Relaxed structures from a DFT study of an adlayer of acac on Ru/Si-terminated CsCl-type RuSi(110)

They can include metastable forms and reference structures, such as a clean host or a free molecule. Learned potentials proposed many of the starting structures, and made any amorphous part.

A slab (C15H21O6Ru32Si32), relaxed in rev-vdW-DF2 with the first 32 atoms held:
106
Lattice="10.1525 0 0 -3.3842 9.5719 0 0 0 27.5" pbc="T T F"
Ru 0.846 1.196 6
Si 3.384 1.196 6
Ru 5.922 1.196 6
Si 8.46 1.196 6
Si 0 3.59 6
Ru 2.538 3.59 6
Si 5.076 3.59 6
Ru 7.614 3.59 6
Ru -0.846 5.982 6
Si 1.692 5.982 6
Ru 4.23 5.982 6
Si 6.768 5.982 6
Si -1.692 8.375 6
Ru 0.846 8.375 6
Si 3.384 8.375 6
Ru 5.922 8.375 6
Si 0 0 8.072
Ru 2.538 0 8.072
Si 5.076 0 8.072
Ru 7.614 0 8.072
Ru -0.846 2.393 8.072
Si 1.692 2.393 8.072
Ru 4.23 2.393 8.072
Si 6.768 2.393 8.072
Si -1.692 4.786 8.072
Ru 0.846 4.786 8.072
Si 3.384 4.786 8.072
Ru 5.922 4.786 8.072
Ru -2.538 7.179 8.072
Si 0 7.179 8.072
Ru 2.538 7.179 8.072
Si 5.076 7.179 8.072
Ru 0.868 8.383 10.045
Ru 5.89 1.235 10.127
Ru 2.545 3.589 10.117
Ru 7.62 3.595 10.108
Ru -0.855 5.986 10.093
Ru 4.246 5.951 10.053
Si 3.411 8.345 10.147
Ru 5.983 8.366 10.059
Ru 0.805 1.25 10.17
Si 3.368 1.2 10.173
Si 8.43 1.212 10.187
Si 0.006 3.591 10.223
Si 5.082 3.579 10.232
Si 1.679 6.005 10.195
Si 6.737 5.991 10.209
Si -1.666 8.364 10.165
Si 3.365 4.849 12.11
Si 8.445 4.789 12.072
Ru 2.589 7.201 12.115
Ru -0.811 9.518 12.093
Si 1.665 9.516 12.148
Ru 4.236 9.496 12.079
Si 6.694 9.533 12.103
Ru 0.837 4.809 12.194
Ru 5.894 4.8 12.208
Ru 7.602 7.2 12.241
Ru 4.202 2.394 12.293
Ru 9.249 2.459 12.325
Si 6.806 2.291 12.539
Si 1.742 2.369 12.491
Si 0.056 7.226 12.634
Si 5.099 7.245 12.754
H 7.687 6.294 13.858
O 1.346 2.045 14.186
C 5.132 1.766 14.35
C -0.043 1.92 14.262
O 6.482 1.999 14.25
C -0.87 3.125 14.424
O 0.835 4.798 14.36
C 4.206 2.866 14.476
O 5.772 4.668 14.45
O -0.125 7.324 14.485
C -2.481 7.164 14.626
O 5.307 7.324 14.587
H 1.966 9.22 14.815
H -3.252 9.455 14.841
H 3.248 2.594 14.921
C 4.701 4.16 14.879
H 8.346 2.933 14.957
C -0.09 4.221 14.969
H 8.64 0.562 15.096
C 9.718 0.77 15.143
H 3.734 0.345 15.159
C 4.813 0.54 15.167
C -1.212 7.447 15.182
C 6.405 7.328 15.264
H 3.346 5.725 15.353
C 3.883 4.919 15.89
H 5.137 0.747 16.206
H -0.153 1.019 16.187
H 3.142 4.279 16.384
C -0.289 4.529 16.431
H -1.353 4.735 16.633
H 4.538 5.391 16.632
C -0.965 7.976 16.569
H 0.334 5.378 16.734
C 6.191 7.52 16.742
H 0.118 8.027 16.734
H -1.376 8.995 16.668
H 5.115 7.609 16.928
H -0.017 3.642 17.03
H 6.683 8.425 17.118
H 6.592 6.664 17.308
H -1.423 7.351 17.345

A slab (C15H21O6Ru32Si32), relaxed in rev-vdW-DF2 with the first 32 atoms held:
106
Lattice="10.1525 0 0 -3.3842 9.5719 0 0 0 27.5" pbc="T T F"
Ru 0.846 1.196 6
Si 3.384 1.196 6
Ru 5.922 1.196 6
Si 8.46 1.196 6
Si 0 3.59 6
Ru 2.538 3.59 6
Si 5.076 3.59 6
Ru 7.614 3.59 6
Ru -0.846 5.982 6
Si 1.692 5.982 6
Ru 4.23 5.982 6
Si 6.768 5.982 6
Si -1.692 8.375 6
Ru 0.846 8.375 6
Si 3.384 8.375 6
Ru 5.922 8.375 6
Si 0 0 8.072
Ru 2.538 0 8.072
Si 5.076 0 8.072
Ru 7.614 0 8.072
Ru -0.846 2.393 8.072
Si 1.692 2.393 8.072
Ru 4.23 2.393 8.072
Si 6.768 2.393 8.072
Si -1.692 4.786 8.072
Ru 0.846 4.786 8.072
Si 3.384 4.786 8.072
Ru 5.922 4.786 8.072
Ru -2.538 7.179 8.072
Si 0 7.179 8.072
Ru 2.538 7.179 8.072
Si 5.076 7.179 8.072
Ru 5.942 1.163 10.084
Ru 0.784 1.253 10.085
Ru 2.519 3.586 10.056
Si 5.069 3.588 10.139
Ru 7.613 3.581 10.101
Ru -0.876 6.003 10.118
Ru 4.242 5.952 10.055
Ru 5.954 8.371 10.112
Si 3.349 1.195 10.162
Si 8.462 1.207 10.178
Si 0.024 3.616 10.195
Si 1.729 6.003 10.196
Si 6.751 6.014 10.222
Si 3.429 8.339 10.24
Si -1.694 8.377 10.198
Ru 0.871 8.349 10.315
Si 0 0.024 12.137
Ru 2.362 0.131 12.114
Ru 4.213 2.397 12.061
Si 6.716 2.39 12.109
Si 3.467 4.739 12.146
Si -1.636 4.783 12.097
Ru 0.966 4.793 12.114
Ru 7.678 0.046 12.169
Si 1.662 2.471 12.228
Ru 5.941 4.782 12.18
Si 5.214 0.09 12.258
Ru 9.258 2.444 12.264
Ru 2.772 7.041 12.275
Ru 7.636 7.107 12.342
Si -0.121 7.327 12.567
Si 5.101 7.209 12.759
O 0.511 6.172 13.831
O -0.056 8.624 13.789
C 1.288 9.087 14.052
O 7.662 0.337 14.339
O 6.155 4.557 14.323
C 1.778 6.56 14.292
C 2.166 7.905 14.329
H 8.018 3.059 14.396
O 5.487 7.396 14.439
C 6.878 7.585 14.427
C 8.896 2.389 14.505
C 7.698 6.401 14.482
H 0.138 0.138 14.797
H 2.419 4.552 14.789
H 3.878 1.335 14.863
H 3.082 8.118 14.881
C 8.267 1.175 15.044
H 1.574 2.077 14.993
C 6.93 5.26 15.004
H -1.481 6.523 14.96
C 4.598 0.551 15.154
C 2.426 5.565 15.213
C -2.836 8.784 15.213
H -1.744 8.868 15.225
H 5.572 1.029 15.309
C -0.287 3.121 15.371
H 3.467 5.86 15.409
O -0.496 4.293 15.693
C 0.976 2.43 15.85
H 4.268 0.086 16.101
H 1.86 5.544 16.159
H 6.94 8.67 16.248
C 8.105 0.995 16.539
H 0.75 1.541 16.454
H 1.566 3.128 16.452
C 6.894 5.101 16.496
H 7.212 1.565 16.849
H 6.539 4.099 16.767
H 4.552 9.509 16.777
H 7.871 5.304 16.948
H 6.163 5.84 16.875
H 8.949 1.389 17.115

A slab (C20H28O8Ru32Si32), relaxed in rev-vdW-DF2 with the first 32 atoms held:
120
Lattice="10.1525 0 0 -3.3842 9.5719 0 0 0 27.5" pbc="T T F"
Ru 0.846 1.196 6
Si 3.384 1.196 6
Ru 5.922 1.196 6
Si 8.46 1.196 6
Si 0 3.59 6
Ru 2.538 3.59 6
Si 5.076 3.59 6
Ru 7.614 3.59 6
Ru -0.846 5.982 6
Si 1.692 5.982 6
Ru 4.23 5.982 6
Si 6.768 5.982 6
Si -1.692 8.375 6
Ru 0.846 8.375 6
Si 3.384 8.375 6
Ru 5.922 8.375 6
Si 0 0 8.072
Ru 2.538 0 8.072
Si 5.076 0 8.072
Ru 7.614 0 8.072
Ru -0.846 2.393 8.072
Si 1.692 2.393 8.072
Ru 4.23 2.393 8.072
Si 6.768 2.393 8.072
Si -1.692 4.786 8.072
Ru 0.846 4.786 8.072
Si 3.384 4.786 8.072
Ru 5.922 4.786 8.072
Ru -2.538 7.179 8.072
Si 0 7.179 8.072
Ru 2.538 7.179 8.072
Si 5.076 7.179 8.072
Ru 4.228 5.956 10.044
Ru 0.83 1.192 10.141
Ru 5.925 1.2 10.116
Ru 7.608 3.593 10.102
Ru -0.898 5.991 10.066
Ru 0.836 8.424 10.058
Ru 5.961 8.362 10.101
Si 3.379 1.189 10.234
Si 8.468 1.191 10.195
Ru 2.575 3.524 10.177
Si 0.005 3.606 10.182
Si 5.086 3.608 10.164
Si 1.662 6.031 10.166
Si 6.764 6.021 10.222
Si 3.416 8.35 10.192
Si -1.647 8.347 10.264
Si 6.74 2.408 12.115
Ru 0.838 4.877 12.083
Si 3.427 4.867 12.123
Ru 2.521 7.179 12.111
Si 6.787 9.473 12.14
Ru 2.56 0.004 12.239
Ru 9.221 2.418 12.208
Si -1.589 4.796 12.183
Ru 5.886 4.844 12.151
Si 1.7 9.503 12.156
Ru 4.304 9.545 12.175
Ru 4.309 2.349 12.279
Si 1.569 2.401 12.309
Ru -2.478 7.08 12.375
Si 4.973 7.159 12.672
Si 0.135 7.15 13
O 1.858 2.815 13.986
C 3.182 3.154 14.195
O 7.36 0.448 14.267
O 6.179 4.451 14.255
O 2.694 0.19 14.41
H -0.231 1.244 14.368
C 9.157 2.035 14.446
C 4.155 2.083 14.42
O 5.229 7.345 14.402
C 7.464 6.468 14.518
O 0.209 7.153 14.74
C 6.531 7.54 14.675
H 2.438 5.073 14.828
C 7.945 1.36 14.911
C 3.486 0.937 15.023
H 5.025 2.445 14.975
H 4.205 4.929 15.002
C 6.808 5.233 14.991
H -1.756 6.665 15.048
H 2.772 7.68 15.047
C 3.259 4.388 15.072
O -0.945 4.254 15.318
C -0.512 3.105 15.37
H -2.31 9.01 15.522
C 6.838 8.602 15.681
H 6.082 9.384 15.676
C 0.891 7.177 15.886
C 2.214 7.523 15.978
H 3.133 4.066 16.124
H 1.086 1.888 16.207
H 6.324 1.469 16.32
C 7.415 1.578 16.308
C 3.629 0.776 16.513
C 0.425 2.711 16.496
C 6.635 5.103 16.477
H 4.617 0.344 16.729
H 7.697 2.545 16.734
H 6.25 4.111 16.74
H -0.424 5.757 16.709
H 6.791 8.124 16.677
H 1.008 3.578 16.831
H 5.879 5.855 16.779
H 2.862 0.1 16.91
H 7.826 0.775 16.946
H 3.57 1.754 17.016
H 7.564 5.315 17.02
C 0.034 6.705 17.028
H -0.783 7.419 17.228
C 3.012 7.646 17.192
O 4.25 7.557 17.156
H -0.193 2.364 17.343
H 0.593 6.534 17.95
H 1.407 8.448 18.512
C 2.403 7.991 18.553
H 3.103 8.675 19.052
H 2.345 7.085 19.177

A slab (C20H28O8Ru32Si32), relaxed in rev-vdW-DF2 with the first 32 atoms held:
120
Lattice="10.1525 0 0 -3.3842 9.5719 0 0 0 27.5" pbc="T T F"
Ru 0.846 1.196 6
Si 3.384 1.196 6
Ru 5.922 1.196 6
Si 8.46 1.196 6
Si 0 3.59 6
Ru 2.538 3.59 6
Si 5.076 3.59 6
Ru 7.614 3.59 6
Ru -0.846 5.982 6
Si 1.692 5.982 6
Ru 4.23 5.982 6
Si 6.768 5.982 6
Si -1.692 8.375 6
Ru 0.846 8.375 6
Si 3.384 8.375 6
Ru 5.922 8.375 6
Si 0 0 8.072
Ru 2.538 0 8.072
Si 5.076 0 8.072
Ru 7.614 0 8.072
Ru -0.846 2.393 8.072
Si 1.692 2.393 8.072
Ru 4.23 2.393 8.072
Si 6.768 2.393 8.072
Si -1.692 4.786 8.072
Ru 0.846 4.786 8.072
Si 3.384 4.786 8.072
Ru 5.922 4.786 8.072
Ru -2.538 7.179 8.072
Si 0 7.179 8.072
Ru 2.538 7.179 8.072
Si 5.076 7.179 8.072
Ru 7.599 3.634 10.045
Ru 0.841 1.137 10.074
Ru 5.888 1.216 10.058
Si -0.014 3.593 10.146
Ru 4.223 5.926 10.061
Ru -0.877 6 10.06
Ru 0.828 8.419 10.051
Si 3.371 8.372 10.136
Si 3.405 1.195 10.232
Si 8.415 1.223 10.161
Ru 2.569 3.497 10.188
Si 5.125 3.572 10.236
Si 1.643 6.015 10.173
Si 6.788 5.987 10.224
Ru 5.967 8.284 10.165
Si -1.645 8.353 10.255
Si 0.011 0.024 12.131
Ru 7.587 0.005 12.064
Ru 9.245 2.39 12.073
Ru 0.796 4.82 12.085
Si 3.413 4.833 12.111
Ru 2.502 7.18 12.08
Ru 2.558 0.043 12.212
Si -1.653 4.77 12.172
Ru 5.936 4.833 12.196
Si 1.741 9.555 12.199
Si 1.557 2.347 12.31
Ru 4.35 2.349 12.322
Ru -2.423 7.123 12.335
Si 4.967 7.143 12.372
Si 6.822 2.251 12.892
Si 0.093 7.105 12.934
O 1.753 2.872 13.97
O 5.144 7.564 14.065
C 3.056 3.154 14.279
O 6.075 4.78 14.337
O 2.636 0.112 14.364
C 6.437 7.842 14.38
C 3.999 2.081 14.478
C 7.39 6.777 14.511
O 6.915 2.148 14.626
H 9.483 0.382 14.709
H 2.632 5.239 14.652
O 0.171 7.114 14.672
H -0.928 3.379 14.827
H 2.706 7.813 14.94
C 3.334 0.901 15.03
C 6.749 5.564 15.033
H 4.856 2.407 15.071
C 3.167 4.395 15.107
H -1.885 7.083 15.081
C 6.561 9.085 15.199
H 4.204 4.672 15.31
H -2.555 9.311 15.454
C 7.707 2.178 15.696
C 8.921 2.812 15.715
C 0.886 7.129 15.796
C 2.218 7.445 15.851
H 2.636 4.166 16.048
H 5.966 8.875 16.105
C 3.379 0.734 16.524
C 6.736 5.383 16.523
H 7.115 0.404 16.745
H 4.35 0.295 16.808
C -0.269 2.855 16.802
O 0.617 3.728 16.807
H 6.275 4.424 16.792
H 2.582 0.06 16.861
C 7.048 1.5 16.859
H 5.984 1.774 16.856
H 7.752 5.436 16.936
H -0.951 7.308 16.854
H 3.284 1.711 17.023
H -0.131 5.732 17.047
H 6.145 6.211 16.96
C 0.025 6.821 16.988
C 3.112 7.264 16.986
O 4.228 7.817 17.002
H 9.483 0.865 17.692
H 7.471 1.784 17.825
C -0.243 1.844 17.941
H 2.085 5.525 17.896
H 0.457 7.174 17.929
C 2.789 6.328 18.143
H 0.805 1.73 18.248
H 3.74 5.899 18.486
H -0.789 2.249 18.808
H 2.38 6.909 18.987

A slab (C20H28O8Ru32Si32), relaxed in rev-vdW-DF2 with the first 32 atoms held:
120
Lattice="10.1525 0 0 -3.3842 9.5719 0 0 0 27.5" pbc="T T F"
Ru 0.846 1.196 6
Si 3.384 1.196 6
Ru 5.922 1.196 6
Si 8.46 1.196 6
Si 0 3.59 6
Ru 2.538 3.59 6
Si 5.076 3.59 6
Ru 7.614 3.59 6
Ru -0.846 5.982 6
Si 1.692 5.982 6
Ru 4.23 5.982 6
Si 6.768 5.982 6
Si -1.692 8.375 6
Ru 0.846 8.375 6
Si 3.384 8.375 6
Ru 5.922 8.375 6
Si 0 0 8.072
Ru 2.538 0 8.072
Si 5.076 0 8.072
Ru 7.614 0 8.072
Ru -0.846 2.393 8.072
Si 1.692 2.393 8.072
Ru 4.23 2.393 8.072
Si 6.768 2.393 8.072
Si -1.692 4.786 8.072
Ru 0.846 4.786 8.072
Si 3.384 4.786 8.072
Ru 5.922 4.786 8.072
Ru -2.538 7.179 8.072
Si 0 7.179 8.072
Ru 2.538 7.179 8.072
Si 5.076 7.179 8.072
Ru 0.85 1.143 10.054
Ru 5.886 1.215 10.062
Si 0.002 3.57 10.143
Ru 2.593 3.554 10.081
Ru 7.598 3.631 10.054
Ru -0.874 5.997 10.063
Ru 4.226 5.958 10.075
Ru 0.828 8.426 10.053
Si 3.376 1.215 10.229
Si 8.414 1.235 10.171
Si 5.11 3.57 10.227
Si 1.65 6 10.163
Si 6.799 5.986 10.243
Ru 5.973 8.284 10.215
Si 3.37 8.375 10.155
Si -1.639 8.353 10.267
Ru 7.56 0.049 12.085
Si 0.056 0.057 12.114
Ru 9.3 2.386 12.082
Ru 0.861 4.741 12.076
Si 3.356 4.786 12.139
Ru 2.449 7.173 12.087
Ru 2.529 0.072 12.23
Si -1.634 4.752 12.195
Ru 5.912 4.816 12.179
Si 1.732 9.563 12.167
Ru 4.289 2.354 12.292
Si 4.92 7.15 12.29
Ru -2.386 7.089 12.369
Si 1.602 2.379 12.565
Si 6.827 2.358 12.832
Si 0.062 6.973 12.948
O 5.197 7.697 13.925
C 6.53 7.841 14.248
O 1.713 2.722 14.316
O 5.759 4.893 14.298
O -0.514 9.563 14.364
C 4.019 2.108 14.54
O 7.129 2.63 14.527
C 7.341 6.671 14.504
H 9.771 0.397 14.724
C 2.948 3.052 14.679
O 0.129 6.866 14.681
H 2.703 5.156 14.835
H 2.627 7.623 14.87
C 6.572 5.531 14.996
H 7.209 0.075 15.055
C 3.476 0.827 15.06
H 4.912 2.45 15.074
H -1.943 6.9 15.121
C 6.763 9.025 15.144
H -0.849 3.48 15.419
H -2.33 9.134 15.387
C 7.791 2.037 15.529
C 3.026 4.305 15.458
C 0.866 6.912 15.791
C 2.147 7.386 15.83
C 7.191 0.743 15.939
H 4.017 4.508 15.867
C 8.92 2.643 16.013
H 6.192 8.809 16.063
H 6.133 0.876 16.205
H 2.271 4.202 16.258
C 6.646 5.228 16.463
C 3.415 0.67 16.556
H -0.21 5.284 16.605
H 6.18 4.258 16.68
H 7.711 0.239 16.752
H 7.686 5.221 16.809
O 4.261 7.324 16.837
H -0.122 9.195 16.836
H 2.549 1.268 16.906
C 0.133 6.276 16.936
H 6.102 6.023 17.003
C 3.033 7.423 16.986
H 4.303 1.075 17.058
C -0.428 2.322 17.179
H -0.759 6.868 17.204
O 0.681 2.866 17.331
H 0.746 6.129 17.826
H 9.426 0.34 18.02
C 9.238 1.394 18.282
C 2.519 7.679 18.398
H 1.511 8.109 18.439
H 8.164 1.502 18.484
H 3.231 8.363 18.882
H 2.532 6.743 18.978
H -0.341 1.623 19.188

A slab (C20H28O8Ru32Si32), relaxed in rev-vdW-DF2 with the first 32 atoms held:
120
Lattice="10.1525 0 0 -3.3842 9.5719 0 0 0 27.5" pbc="T T F"
Ru 0.846 1.196 6
Si 3.384 1.196 6
Ru 5.922 1.196 6
Si 8.46 1.196 6
Si 0 3.59 6
Ru 2.538 3.59 6
Si 5.076 3.59 6
Ru 7.614 3.59 6
Ru -0.846 5.982 6
Si 1.692 5.982 6
Ru 4.23 5.982 6
Si 6.768 5.982 6
Si -1.692 8.375 6
Ru 0.846 8.375 6
Si 3.384 8.375 6
Ru 5.922 8.375 6
Si 0 0 8.072
Ru 2.538 0 8.072
Si 5.076 0 8.072
Ru 7.614 0 8.072
Ru -0.846 2.393 8.072
Si 1.692 2.393 8.072
Ru 4.23 2.393 8.072
Si 6.768 2.393 8.072
Si -1.692 4.786 8.072
Ru 0.846 4.786 8.072
Si 3.384 4.786 8.072
Ru 5.922 4.786 8.072
Ru -2.538 7.179 8.072
Si 0 7.179 8.072
Ru 2.538 7.179 8.072
Si 5.076 7.179 8.072
Ru 7.597 3.632 10.047
Ru 0.829 8.421 10.048
Ru 0.842 1.131 10.063
Ru 5.888 1.216 10.06
Si -0.01 3.589 10.141
Ru 4.218 5.926 10.066
Ru -0.877 5.999 10.057
Si 3.37 8.378 10.143
Si 3.401 1.198 10.23
Si 8.415 1.231 10.165
Ru 2.574 3.498 10.167
Si 5.12 3.569 10.238
Si 1.645 6.013 10.168
Si 6.795 5.984 10.227
Ru 5.96 8.275 10.189
Si -1.641 8.353 10.252
Si 0.032 0.041 12.119
Ru 7.573 0.033 12.072
Ru 9.275 2.391 12.071
Ru 0.815 4.805 12.077
Si 3.394 4.817 12.122
Ru 2.484 7.181 12.078
Ru 2.558 0.048 12.21
Si -1.645 4.761 12.19
Ru 5.934 4.833 12.188
Si 1.738 9.556 12.19
Ru 4.341 2.347 12.33
Ru -2.402 7.118 12.339
Si 4.948 7.141 12.312
Si 1.579 2.362 12.376
Si 6.84 2.308 12.883
Si 0.084 7.068 12.942
O 5.153 7.644 13.976
O 1.772 2.798 14.061
O 5.969 4.849 14.315
C 6.452 7.879 14.316
O 2.678 0.051 14.359
C 3.069 3.088 14.366
C 4.03 2.026 14.505
C 7.364 6.783 14.504
O 6.999 2.369 14.604
H 9.559 0.429 14.676
H 2.758 5.203 14.669
O 0.166 7.049 14.681
H 2.698 7.713 14.925
C 3.361 0.835 15.043
C 6.691 5.586 15.014
H 4.899 2.341 15.088
H -0.888 3.445 15.108
H -1.918 7.076 15.092
C 3.169 4.327 15.191
C 6.588 9.107 15.162
H 4.187 4.535 15.522
H -2.529 9.295 15.455
C 7.744 2.103 15.678
C 0.889 7.04 15.8
C 2.222 7.36 15.848
C 8.93 2.755 15.891
H 6.502 0.405 15.952
H 5.964 8.894 16.047
H 2.502 4.145 16.053
C 3.323 0.703 16.54
C 6.722 5.345 16.495
C 7.06 1.117 16.576
H 6.258 4.381 16.736
H -0.967 7.069 16.841
H -0.574 9.354 16.84
H 2.779 1.574 16.95
H 7.751 5.365 16.875
O 4.308 7.594 16.883
H 4.337 0.717 16.962
C -0.33 2.693 17.034
H -0.028 5.563 17.045
H 6.154 6.16 16.983
C 0.044 6.662 16.983
C 3.146 7.156 16.956
O 0.666 3.442 17.072
H 7.732 0.545 17.215
H 6.337 1.649 17.221
H 9.649 0.712 17.929
H 0.436 7.045 17.928
H 2.138 5.487 17.995
C -0.547 1.772 18.223
C 2.792 6.344 18.195
H 3.736 5.999 18.636
H 8.63 1.942 18.7
H 0.249 1.974 18.95
H 2.297 6.986 18.942

A slab (C25H35O10Ru32Si32), relaxed in rev-vdW-DF2 with the first 32 atoms held:
134
Lattice="10.1525 0 0 -3.3842 9.5719 0 0 0 27.5" pbc="T T F"
Ru 0.846 1.196 6
Si 3.384 1.196 6
Ru 5.922 1.196 6
Si 8.46 1.196 6
Si 0 3.59 6
Ru 2.538 3.59 6
Si 5.076 3.59 6
Ru 7.614 3.59 6
Ru -0.846 5.982 6
Si 1.692 5.982 6
Ru 4.23 5.982 6
Si 6.768 5.982 6
Si -1.692 8.375 6
Ru 0.846 8.375 6
Si 3.384 8.375 6
Ru 5.922 8.375 6
Si 0 0 8.072
Ru 2.538 0 8.072
Si 5.076 0 8.072
Ru 7.614 0 8.072
Ru -0.846 2.393 8.072
Si 1.692 2.393 8.072
Ru 4.23 2.393 8.072
Si 6.768 2.393 8.072
Si -1.692 4.786 8.072
Ru 0.846 4.786 8.072
Si 3.384 4.786 8.072
Ru 5.922 4.786 8.072
Ru -2.538 7.179 8.072
Si 0 7.179 8.072
Ru 2.538 7.179 8.072
Si 5.076 7.179 8.072
Ru 0.819 1.222 10.104
Si 3.372 1.187 10.142
Ru 5.968 1.162 10.093
Ru 7.613 3.583 10.1
Ru -0.872 5.998 10.084
Ru 4.208 5.974 10.119
Ru 0.893 8.366 10.08
Ru 5.934 8.386 10.092
Si 8.464 1.183 10.202
Si 0.005 3.614 10.196
Ru 2.497 3.607 10.158
Si 5.065 3.576 10.185
Si 6.719 5.985 10.195
Si -1.688 8.358 10.169
Si 1.674 6.011 10.261
Si 3.408 8.34 10.258
Si 0.008 0.069 12.106
Ru 4.258 2.282 12.088
Si 6.743 2.31 12.102
Si -1.683 4.852 12.079
Ru -0.84 9.507 12.096
Si 1.703 9.554 12.139
Ru -0.868 2.488 12.236
Ru 5.921 4.734 12.174
Ru 0.777 4.837 12.235
Si 3.42 4.843 12.168
Ru 7.527 7.157 12.228
Ru 2.533 7.181 12.321
Ru 4.282 9.551 12.258
Si 1.654 2.385 12.36
Si 5.024 7.042 12.676
Si -0.158 7.136 12.699
O 2.725 2.635 13.832
H -2.767 8.007 13.887
H 2.563 0.002 14.169
O 6.723 4.219 14.288
H 6.323 1.748 14.422
C 8.899 3.023 14.361
O 0.687 4.482 14.365
O 2.299 7.557 14.438
O 4.874 9.498 14.384
O 5.119 6.868 14.454
O -0.349 7.08 14.488
H 5.581 0.175 14.635
C 7.451 7.082 14.584
H 1.033 0.71 14.834
H 8.895 2.022 14.831
C 7.612 3.633 14.935
C 2.116 0.626 15.003
C 2.82 1.922 15.004
C -0.053 3.698 14.99
C 6.222 0.916 15.134
C 6.177 6.828 15.188
C -1.437 6.928 15.184
C 7.557 0.311 15.396
H 2.905 5.211 15.468
H 4.181 3.326 15.731
C 2.218 7.202 15.683
H 2.268 0.049 15.916
H 5.75 1.282 16.043
C 3.596 2.438 15.983
H 0.839 8.807 16.002
C 2.635 5.982 16.195
C 0.313 3.38 16.411
C 7.368 3.475 16.409
H 0.118 2.318 16.622
H 6.3 3.341 16.621
H 1.356 3.636 16.623
C 5.851 6.489 16.604
C -1.156 6.659 16.628
C 1.565 8.235 16.586
C 7.956 0.263 16.747
H 5.569 5.428 16.673
H -0.143 6.255 16.727
O 6.853 9.174 16.687
H 7.916 2.626 16.828
H 4.946 7.059 16.848
H 7.691 4.376 16.942
H 2.302 8.933 16.993
H -0.315 3.958 17.106
H -1.872 5.98 17.086
H -1.241 7.613 17.177
H 6.629 6.737 17.321
C 5.825 9.496 17.327
H 7.201 0.618 17.45
C 3.821 1.928 17.351
H 1.057 7.779 17.436
H 1.868 0.919 17.605
C 2.767 5.607 17.576
O 4.936 2.072 17.863
O 2.925 4.408 17.904
C 2.712 1.324 18.174
H 3.211 7.597 18.445
C 2.822 6.61 18.725
H 3.128 0.559 18.844
H 2.337 2.153 18.798
C 5.911 9.541 18.848
H -0.055 0.66 19.151
H 1.822 6.751 19.167
H 6.195 8.543 19.218
H 8.357 0.273 19.329
H 3.457 6.167 19.503

A slab (C25H35O10Ru32Si32), relaxed in rev-vdW-DF2 with the first 32 atoms held:
134
Lattice="10.1525 0 0 -3.3842 9.5719 0 0 0 27.5" pbc="T T F"
Ru 0.846 1.196 6
Si 3.384 1.196 6
Ru 5.922 1.196 6
Si 8.46 1.196 6
Si 0 3.59 6
Ru 2.538 3.59 6
Si 5.076 3.59 6
Ru 7.614 3.59 6
Ru -0.846 5.982 6
Si 1.692 5.982 6
Ru 4.23 5.982 6
Si 6.768 5.982 6
Si -1.692 8.375 6
Ru 0.846 8.375 6
Si 3.384 8.375 6
Ru 5.922 8.375 6
Si 0 0 8.072
Ru 2.538 0 8.072
Si 5.076 0 8.072
Ru 7.614 0 8.072
Ru -0.846 2.393 8.072
Si 1.692 2.393 8.072
Ru 4.23 2.393 8.072
Si 6.768 2.393 8.072
Si -1.692 4.786 8.072
Ru 0.846 4.786 8.072
Si 3.384 4.786 8.072
Ru 5.922 4.786 8.072
Ru -2.538 7.179 8.072
Si 0 7.179 8.072
Ru 2.538 7.179 8.072
Si 5.076 7.179 8.072
Ru 0.853 1.163 10.039
Ru 5.944 1.224 10.029
Ru 2.54 3.62 10.031
Ru 0.868 8.357 10.014
Ru 7.622 3.605 10.143
Ru -0.89 5.989 10.081
Ru 4.211 6 10.11
Ru 5.934 8.355 10.099
Si 3.381 1.165 10.19
Si 8.486 1.206 10.166
Si 0.038 3.592 10.185
Si 5.05 3.584 10.165
Si 1.675 6.025 10.205
Si 6.752 6 10.21
Si -1.648 8.366 10.227
Si 3.373 8.404 10.211
Ru 7.622 0.07 12.108
Ru 4.159 2.342 12.092
Si 6.642 2.318 12.118
Ru -0.714 2.364 12.108
Ru 0.898 4.798 12.111
Si 0.135 0.083 12.157
Si 3.377 4.716 12.201
Si -1.704 4.822 12.239
Ru 5.871 4.776 12.156
Ru 7.579 7.195 12.226
Ru 2.494 7.296 12.214
Ru -0.741 9.539 12.176
Si 5.021 7.148 12.46
Si -0.006 7.193 12.718
Si 1.663 2.373 12.802
Si 5.219 0.125 12.913
O 8.578 3.995 13.853
H 6.326 5.324 13.954
O -0.001 6.336 14.241
O 2.685 7.007 14.31
O 7.324 7.356 14.371
H 4.835 8.687 14.391
O 1.548 2.832 14.455
C 4.968 7.567 14.459
O 5.79 0.215 14.642
C 6.387 4.436 14.637
C 7.593 3.782 14.732
H 3.249 0.814 14.887
H -0.288 1.002 14.94
H 4.083 2.331 14.924
H 7.804 1.732 15.128
O 4.112 4.631 15.083
C 3.669 7.134 15.068
C 6.307 7.41 15.106
H -0.706 8.548 15.174
H 1.262 0.268 15.306
C 3.921 1.413 15.513
C 5.238 4.367 15.535
C -0.212 6.555 15.553
C 5.204 0.717 15.721
C 0.542 1.019 15.664
C 1.18 2.362 15.662
C 7.886 2.688 15.675
H -0.505 4.532 15.866
C -0.152 7.979 15.933
H 0.895 8.298 15.89
H 8.906 2.77 16.062
H 2.045 4.072 16.423
C -0.462 5.493 16.362
H 3.445 1.678 16.459
H 7.199 2.659 16.515
C 3.354 6.915 16.518
H 0.154 0.724 16.64
H 2.76 5.998 16.613
C 6.55 7.376 16.579
C 1.509 3.167 16.714
O 7.969 0.024 16.773
H -2.529 7.448 16.764
H 2.718 7.753 16.84
H -0.545 8.207 16.929
C 5.695 0.636 17.014
C 5.377 4.077 17.014
H 6.205 6.421 16.999
H 5.994 8.186 17.073
H 5.246 2.999 17.186
H 4.22 6.877 17.179
H 6.356 4.353 17.431
C 7.004 0.303 17.505
H 4.556 4.572 17.551
H 4.989 0.977 17.775
C -0.775 5.451 17.784
C 1.39 3.016 18.156
O -1.42 4.486 18.224
H -0.39 1.808 18.407
H 0.62 7.015 18.435
H 1.135 0.908 18.602
C 0.635 1.872 18.799
C -0.301 6.513 18.759
O 1.938 3.866 18.875
H -1.087 7.274 18.909
C 7.192 0.387 19.008
H 7.329 1.444 19.297
H 4.705 9.405 19.307
H 6.315 0.009 19.554
H -0.129 6.021 19.724
H 0.602 2.043 19.881
